Relaxed structures: Pm-3m Sc3InN(100) on I-42m Cu2CdSnTe4(001)

2 cells of Sc3InN(100) on 1 of Cu2CdSnTe4(001), with [01-1] along [100]; the film is strained by −1.3% and −1.3% in the plane and +1.1% along its normal. The learned potential PET-MAD placed the film on the substrate, for up to three pairs of terminations. DFT then relaxed up to 6 Å on each side of the interface, with the rest of the substrate held and the rest of the film rigid, and the same atoms of each slab alone.

The interface (4 Cd, 8 Cu, 6 In, 6 N, 18 Sc, 4 Sn and 16 Te atoms), relaxed in r2SCAN+rVV10:
62
Lattice="6.2137 0 0 0 6.2137 0 0 0 50.4" pbc="T T F"
Cu 3.115 0.028 7.308
Te 4.884 1.679 7.302
Te 1.371 4.562 7.302
Cd 3.104 3.095 9.01
Sn 6.209 6.207 9.082
Te 1.55 1.54 10.819
Te 4.655 4.668 10.818
Cu 3.107 0 12.145
Cu 0 3.107 12.145
Te 4.648 1.566 13.479
Te 1.566 4.648 13.479
Cd 0 0 15.233
Sn 3.107 3.107 15.233
Te 1.566 1.566 16.987
Te 4.648 4.648 16.987
Cu 3.107 0 18.321
Cu 0 3.107 18.321
Te 4.673 1.541 19.655
Te 1.541 4.673 19.655
Sn 0 0 21.408
Cd 3.107 3.107 21.408
Te 1.541 1.541 23.162
Te 4.673 4.673 23.162
Cu 3.107 0 24.496
Cu 0 3.107 24.496
Te 4.602 1.608 25.835
Te 1.606 4.605 25.835
Cd 0.831 0.833 26.996
Sn 2.74 2.743 27.655
Te 3.255 0.003 29.874
Te 6.211 3.261 29.874
Cu 3.452 3.458 29.977
Sc 1.654 1.66 31.728
Sc 4.78 1.642 31.808
Sc 1.637 4.785 31.808
Sc 4.799 4.804 31.946
N 3.205 3.211 32.009
N 0.122 0.128 32.081
Sc 0.139 0.145 34.184
In 3.221 0.12 34.182
In 0.114 3.227 34.182
Sc 3.201 3.207 34.15
N 0.116 0.122 36.416
Sc 1.67 1.675 36.416
Sc 4.777 1.676 36.417
N 3.223 3.229 36.416
Sc 1.67 4.783 36.417
Sc 4.777 4.782 36.416
In 3.224 0.121 38.621
In 0.118 3.228 38.621
Sc 0.118 0.123 38.655
Sc 3.225 3.23 38.655
N 0.117 0.117 40.881
Sc 1.671 1.673 40.901
Sc 4.779 1.673 40.901
N 3.224 3.224 40.881
Sc 1.672 4.78 40.901
Sc 4.778 4.78 40.901
In 3.221 0.121 43.011
In 0.114 3.228 43.011
Sc 0.116 0.122 43.092
Sc 3.222 3.229 43.092

The strained slab of Pm-3m Sc3InN(100) alone (6 In, 6 N and 18 Sc atoms), relaxed in r2SCAN+rVV10:
30
Lattice="6.2137 0 0 0 6.2137 0 0 0 25.6" pbc="T T F"
Sc 1.687 1.699 7.179
Sc 4.791 1.697 7.18
Sc 1.685 4.804 7.18
Sc 4.795 4.803 7.184
N 0.133 0.143 7.308
N 3.239 3.249 7.307
Sc 0.138 0.15 9.503
In 3.246 0.148 9.476
In 0.138 3.255 9.476
Sc 3.242 3.255 9.503
N 0.135 0.148 11.745
Sc 1.69 1.7 11.745
Sc 4.796 1.702 11.746
N 3.242 3.255 11.745
Sc 1.69 4.809 11.746
Sc 4.796 4.807 11.745
Sc 0.138 0.149 13.984
In 3.244 0.147 13.95
In 0.137 3.253 13.95
Sc 3.245 3.256 13.984
N 0.136 0.143 16.21
Sc 1.69 1.699 16.23
Sc 4.798 1.699 16.23
N 3.243 3.25 16.21
Sc 1.691 4.805 16.23
Sc 4.797 4.805 16.23
In 3.241 0.146 18.34
In 0.134 3.253 18.34
Sc 0.135 0.148 18.421
Sc 3.242 3.255 18.421

The interface (4 Cd, 8 Cu, 6 In, 6 N, 18 Sc, 4 Sn and 16 Te atoms), relaxed in r2SCAN+rVV10:
62
Lattice="6.2137 0 0 0 6.2137 0 0 0 50.4" pbc="T T F"
Cu 3.115 0.028 7.115
Te 4.884 1.679 7.109
Te 1.371 4.562 7.109
Cd 3.104 3.095 8.817
Sn 6.209 6.207 8.889
Te 1.55 1.54 10.626
Te 4.655 4.668 10.624
Cu 3.107 0 11.952
Cu 0 3.107 11.952
Te 4.648 1.566 13.286
Te 1.566 4.648 13.286
Cd 0 0 15.04
Sn 3.107 3.107 15.04
Te 1.566 1.566 16.793
Te 4.648 4.648 16.793
Cu 3.107 0 18.127
Cu 0 3.107 18.127
Te 4.673 1.541 19.461
Te 1.541 4.673 19.461
Sn 0 0 21.215
Cd 3.107 3.107 21.215
Te 1.541 1.541 22.969
Te 4.673 4.673 22.969
Cu 3.107 0 24.302
Cu 0 3.107 24.302
Te 4.616 1.595 25.623
Te 1.597 4.616 25.625
Cd 6.204 6.203 27.264
Sn 3.098 3.097 27.473
Te 1.479 1.496 29.127
Te 4.701 4.713 29.126
Cu 6.198 3.104 30.492
Sc 1.597 1.518 32.01
Sc 4.59 4.691 32.01
In 4.664 1.556 32.127
In 1.523 4.652 32.121
Sc 6.201 3.104 34.223
Sc 3.093 6.21 34.223
N 1.544 1.547 34.27
Sc 3.093 3.104 34.271
N 4.642 4.66 34.27
Sc 6.2 6.21 34.268
Sc 1.543 1.547 36.496
In 4.651 1.554 36.514
In 1.535 4.653 36.514
Sc 4.643 4.66 36.496
N 1.539 1.55 38.742
Sc 3.093 3.102 38.742
Sc 6.2 3.104 38.743
N 4.646 4.657 38.742
Sc 3.093 6.211 38.743
Sc 6.2 6.209 38.742
In 4.649 1.55 41.009
Sc 1.541 1.551 40.985
In 1.543 4.657 41.009
Sc 4.648 4.657 40.985
N 1.537 1.545 43.178
N 4.644 4.652 43.178
Sc 3.091 3.098 43.306
Sc 6.196 3.098 43.309
Sc 3.089 6.204 43.309
Sc 6.198 6.204 43.306

The strained slab of Pm-3m Sc3InN(100) alone (6 In, 6 N and 18 Sc atoms), relaxed in r2SCAN+rVV10:
30
Lattice="6.2137 0 0 0 6.2137 0 0 0 25.6" pbc="T T F"
Sc 1.538 1.548 7.155
Sc 4.644 4.655 7.155
In 4.644 1.548 7.253
In 1.538 4.655 7.253
N 1.538 1.548 9.374
Sc 3.091 3.102 9.357
Sc 6.198 3.102 9.357
N 4.644 4.655 9.374
Sc 3.091 6.208 9.357
Sc 6.198 6.208 9.357
Sc 1.538 1.548 11.609
In 4.644 1.548 11.631
In 1.538 4.655 11.631
Sc 4.644 4.655 11.609
N 1.537 1.549 13.855
Sc 3.091 3.101 13.854
Sc 6.198 3.103 13.856
N 4.644 4.655 13.855
Sc 3.091 6.21 13.856
Sc 6.198 6.208 13.854
Sc 1.539 1.55 16.097
In 4.647 1.549 16.121
In 1.541 4.656 16.121
Sc 4.646 4.656 16.097
N 1.535 1.544 18.291
N 4.642 4.65 18.291
Sc 3.089 3.096 18.419
Sc 6.194 3.096 18.421
Sc 3.087 6.203 18.421
Sc 6.196 6.203 18.419
